Relaxed structures: R-3m Bi3Se4(0001) on Fm-3m CaF2(111)

3 cells of Bi3Se4(0001) on 4 of CaF2(111), with [1-100] along [10-1]; the film is strained by +2.4% and +2.4% in the plane and −3.9% along its normal. The learned potential PET-MAD placed the film on the substrate, for up to three pairs of terminations. DFT then relaxed up to 6 Å on each side of the interface, with the rest of the substrate held and the rest of the film rigid, and the same atoms of each slab alone.

The interface (9 Bi, 24 Ca, 48 F and 12 Se atoms), relaxed in r2SCAN+rVV10:
93
Lattice="7.6747 0 0 -3.8374 6.6465 0 0 0 43.2" pbc="T T F"
F 0.004 0.002 6.817
F 3.842 0.002 6.817
F -1.914 3.325 6.817
F 1.923 3.325 6.817
Ca 1.921 1.106 7.626
Ca 5.758 1.106 7.626
Ca 0.002 4.429 7.626
Ca 3.839 4.429 7.626
F 0.004 2.216 8.417
F 3.842 2.216 8.417
F -1.914 5.539 8.417
F 1.923 5.539 8.417
F 1.919 1.107 9.959
F 5.756 1.107 9.959
F 0 4.431 9.959
F 3.838 4.431 9.959
Ca -0.004 2.215 10.743
Ca 3.834 2.215 10.743
Ca -1.922 5.538 10.743
Ca 1.915 5.538 10.743
F 1.919 3.322 11.531
F 5.756 3.322 11.531
F 0 6.645 11.531
F 3.838 6.645 11.531
F 0 2.216 13.103
F 3.837 2.216 13.103
F -1.919 5.539 13.103
F 1.919 5.539 13.103
Ca 0 0 13.886
Ca 3.837 0 13.886
Ca -1.919 3.323 13.886
Ca 1.919 3.323 13.886
F 1.919 1.108 14.669
F 5.756 1.108 14.669
F 0 4.431 14.669
F 3.837 4.431 14.669
F 0 0 16.236
F 3.837 0 16.236
F -1.919 3.323 16.236
F 1.919 3.323 16.236
Ca 1.919 1.108 17.019
Ca 5.756 1.108 17.019
Ca 0 4.431 17.019
Ca 3.837 4.431 17.019
F 0 2.216 17.802
F 3.837 2.216 17.802
F -1.919 5.539 17.802
F 1.919 5.539 17.802
F 1.918 1.108 19.366
F 5.756 1.108 19.365
F 0.001 4.431 19.366
F 3.837 4.43 19.366
Ca -0.002 2.214 20.144
Ca 3.84 2.214 20.144
Ca 1.918 5.542 20.144
Ca -1.919 5.539 20.152
F 3.835 0.001 20.933
F -1.917 3.325 20.933
F 1.919 3.323 20.927
F 3.838 6.644 20.933
F -0.006 2.204 22.471
F 3.851 2.217 22.471
F -1.919 5.539 22.487
F 1.911 5.55 22.471
Ca 1.918 3.323 23.235
Ca 0.001 0.014 23.269
Ca 5.743 3.317 23.269
Ca 0.012 6.638 23.269
F 1.965 1.119 24.025
F -0.013 4.385 24.027
F 3.803 4.465 24.026
F 5.756 1.108 24.085
Se 0.568 1.096 26.794
Se 4.543 3.275 26.793
Se 0.668 5.627 26.792
Bi 1.926 3.334 28.068
Bi -1.91 5.549 28.09
Bi 5.763 1.118 28.161
Se 3.149 1.132 30.021
Se -0.592 3.369 30.021
Se 3.218 5.49 30.019
Bi 0.647 1.115 31.579
Bi 4.484 3.331 31.579
Bi 0.647 5.546 31.579
Se 5.761 1.114 33.145
Se 1.923 3.33 33.145
Se -1.914 5.545 33.145
Bi 3.205 1.11 35.069
Bi -0.632 3.326 35.069
Bi 3.205 5.541 35.069
Se 0.644 1.109 36.39
Se 4.482 3.324 36.39
Se 0.645 5.54 36.39

The strained slab of R-3m Bi3Se4(0001) alone (9 Bi and 12 Se atoms), relaxed in r2SCAN+rVV10:
21
Lattice="7.6747 0 0 -3.8374 6.6465 0 0 0 23.04" pbc="T T F"
Se 0.64 1.115 6.712
Se 4.48 3.33 6.714
Se 0.644 5.549 6.711
Bi 5.762 1.114 8.032
Bi 1.923 3.33 8.036
Bi -1.911 5.548 8.035
Se 3.197 1.113 9.956
Se -0.636 3.329 9.956
Se 3.2 5.538 9.955
Bi 0.642 1.111 11.518
Bi 4.479 3.326 11.518
Bi 0.642 5.542 11.518
Se 5.756 1.109 13.084
Se 1.919 3.325 13.084
Se -1.919 5.54 13.084
Bi 3.201 1.105 15.008
Bi -0.637 3.321 15.008
Bi 3.201 5.537 15.008
Se 0.64 1.104 16.329
Se 4.477 3.32 16.329
Se 0.64 5.535 16.329
